Relaxed structures: P63/mmc Tb(0001) on I41/amd Mo2N(001)

5 cells of Tb(0001) on 3 of Mo2N(001), with [1-100] along [110]; the film is strained by −0.7% and −4.5% in the plane and +2.1% along its normal. The learned potential PET-MAD placed the film on the substrate, for up to three pairs of terminations. DFT then relaxed up to 6 Å on each side of the interface, with the rest of the substrate held and the rest of the film rigid, and the same atoms of each slab alone.

The interface (Mo36N18Tb25), relaxed in r2SCAN+rVV10:
79
Lattice="4.2552 4.2552 0 -8.5105 4.2552 0 0 0 38.4" pbc="T T F"
N -0.026 2.052 7.104
N -4.282 6.308 7.104
N -0.026 6.308 7.104
Mo -2.152 2.256 7.399
Mo 2.103 2.256 7.399
Mo -4.269 4.224 7.446
Mo -0.014 4.224 7.446
Mo -2.152 6.512 7.399
Mo -4.269 8.479 7.446
Mo -6.406 4.263 9.155
Mo -2.151 4.263 9.155
Mo 2.104 4.263 9.155
Mo -0.03 2.08 9.273
Mo -4.285 6.335 9.273
Mo -0.03 6.335 9.273
N -2.166 2.107 9.396
N 2.089 2.107 9.396
N -2.166 6.362 9.396
Mo -0.034 0.022 11.2
Mo -4.289 4.278 11.2
Mo -0.034 4.278 11.2
N -6.433 4.256 11.281
N -2.178 4.256 11.281
N 2.077 4.256 11.281
Mo -2.111 2.131 11.465
Mo -6.366 6.386 11.465
Mo -2.11 6.386 11.465
Mo -0.02 2.132 13.082
Mo -4.256 6.383 13.08
Mo -0.011 6.385 13.098
N -8.498 4.256 13.302
N -4.24 4.253 13.318
N 0.009 4.258 13.318
Mo -6.37 4.242 13.382
Mo -2.119 4.249 13.383
Mo 2.134 4.26 13.384
N -0.004 2.128 15.137
N -4.24 6.38 15.134
N -4.253 2.127 15.176
Mo -2.13 2.119 15.314
Mo 2.128 2.134 15.258
Mo -2.122 6.401 15.323
Mo -8.495 4.254 15.416
Mo -4.243 4.248 15.454
Mo 0.019 4.264 15.454
Mo 0.047 2.159 17.215
Mo 2.101 4.25 17.152
Mo -6.327 4.273 17.155
Mo -2.117 4.254 17.248
Mo -4.265 6.348 17.213
Mo -4.241 2.129 17.304
N -2.091 2.113 17.42
N -6.366 6.387 17.361
N -2.132 6.406 17.434
Tb -1.531 1.491 19.703
Tb 2.159 2.176 19.701
Tb -3.969 4.041 19.694
Tb -0.28 4.488 19.698
Tb -2.751 7.081 19.7
Tb 0.706 0.751 22.692
Tb -1.841 3.366 22.738
Tb -0.931 6.707 22.694
Tb 1.579 4.152 22.793
Tb -4.393 5.875 22.773
Tb -1.243 1.345 25.543
Tb 2.161 2.196 25.543
Tb -3.796 3.898 25.543
Tb -0.392 4.749 25.543
Tb -2.945 7.302 25.543
Tb 0.715 0.743 28.465
Tb -1.838 3.296 28.465
Tb 1.566 4.147 28.465
Tb -4.391 5.85 28.465
Tb -0.987 6.701 28.465
Tb -1.231 1.343 31.253
Tb 2.173 2.194 31.253
Tb -3.784 3.896 31.253
Tb -0.38 4.747 31.253
Tb -2.933 7.3 31.253

The strained slab of P63/mmc Tb(0001) alone (Tb25), relaxed in r2SCAN+rVV10:
25
Lattice="4.2552 4.2552 0 -8.5105 4.2552 0 0 0 25.6" pbc="T T F"
Tb -1.245 1.309 7.091
Tb 2.159 2.161 7.087
Tb -3.797 3.863 7.093
Tb -0.391 4.715 7.092
Tb -2.945 7.266 7.09
Tb 0.704 0.709 9.885
Tb -1.852 3.261 9.883
Tb 1.554 4.111 9.885
Tb -4.405 5.815 9.884
Tb -1.001 6.665 9.883
Tb -1.257 1.308 12.802
Tb 2.147 2.16 12.802
Tb -3.81 3.862 12.802
Tb -0.406 4.713 12.802
Tb -2.959 7.266 12.802
Tb 0.702 0.707 15.724
Tb -1.852 3.26 15.724
Tb 1.553 4.111 15.724
Tb -4.405 5.813 15.724
Tb -1.001 6.664 15.724
Tb -1.245 1.307 18.513
Tb -3.798 3.86 18.513
Tb -0.394 4.711 18.513
Tb -6.351 6.413 18.513
Tb -2.947 7.264 18.513
